Relaxed surfaces of Bi2CdMnO6 (R3)

Miller indices refer to the conventional cell with roughly a = 5.7 Å, c = 14.2 Å. A slab's termination, or an adsorbate's site, needn't be the most stable one. Unless it was free, the lattice is the bulk crystal's, which may come from another functional.

A (01-12) slab (6 Bi, 3 Cd, 3 Mn and 18 O atoms, net moment 9 μB), relaxed in r2SCAN+U with the first 10 atoms held:
30
Lattice="5.7107 0 0 0 5.7217 0 0 0 24.9438" pbc="T T F"
O 2.394 5.135 11.272
O 0.539 2.2 11.614
Bi 0 5.694 11.717
Bi 2.855 2.89 11.757
O 4.257 1.286 12.909
O 4.55 3.904 13.017
Mn 0 2.431 13.45
Cd 2.855 5.484 13.586
O 0.915 0.748 13.672
O 1.622 3.444 13.671
O 4.949 2.182 7.468
O 3.391 5.138 7.552
Bi 5.47 0.074 7.691
Bi 2.873 2.787 7.698
O 1.256 4.35 8.891
O 1.882 1.219 9.02
Mn 2.803 5.317 9.374
O 4.572 0.448 9.639
Cd 0.006 2.676 9.552
O 3.639 3.558 9.556
O 5.279 2.296 15.325
O 3.353 5.13 15.633
Bi 0.02 0.117 15.817
Bi 2.863 2.817 15.938
O 1.651 1.119 17.106
O 1.437 4.195 17.099
Mn 2.936 5.396 17.351
O 4.383 0.804 17.554
Cd 5.682 2.686 17.698
O 3.83 3.803 17.742

A (11-23) slab (10 Bi, 5 Cd, 5 Mn and 30 O atoms, net moment 15 μB), relaxed in r2SCAN+U with the first 20 atoms held:
50
Lattice="5.7217 0 0 2.8499 9.4717 0 0 0 26.7063" pbc="T T F"
Bi 2.822 7.759 11.091
Cd 2.613 4.379 11.563
O 5.135 1.476 12.104
O 6.294 5.458 12.165
Bi 2.89 0.852 12.346
O 3.598 6.097 12.468
Mn 5.281 7.019 12.659
O 6.754 8.253 12.762
O 4.136 8.565 12.79
O 2.2 3.008 13.204
Bi 5.694 3.451 13.528
Cd 5.484 0.071 14
O 5.135 6.641 14.541
O 3.444 1.151 14.602
Bi 2.89 6.016 14.783
O 0.748 1.789 14.905
Mn 2.431 2.712 15.096
O 3.904 3.946 15.199
O 1.286 4.258 15.227
O 7.921 8.173 15.641
O 2.591 5.299 6.959
O 2.141 0.879 7.55
Bi 0.101 0.29 7.555
O 7.065 7.645 7.936
Mn 2.596 6.49 8.021
O 3.921 7.593 7.983
O 5.115 2.263 8.325
Bi 2.822 2.652 8.562
Cd 5.563 8.714 9.077
O 0.411 0.298 9.714
O 2.457 5.818 9.661
O 3.533 1.146 9.976
Bi 5.733 5.151 9.995
Mn 5.28 1.93 10.227
O 1.148 3.077 10.262
O 4.322 3.574 10.491
O 5.073 7.299 10.732
Bi 5.75 8.281 15.917
Cd 5.443 4.942 16.764
O 2.422 2.297 16.89
O 3.417 6.02 16.986
O 6.5 6.848 17.391
Bi 5.98 1.349 17.604
Mn 2.564 7.603 17.638
O 4.168 8.718 17.717
O 4.814 3.327 18.315
Bi 2.774 3.644 18.432
O 7.588 9.157 18.584
Cd 2.797 0.057 19.101
O 1.666 1.849 19.3
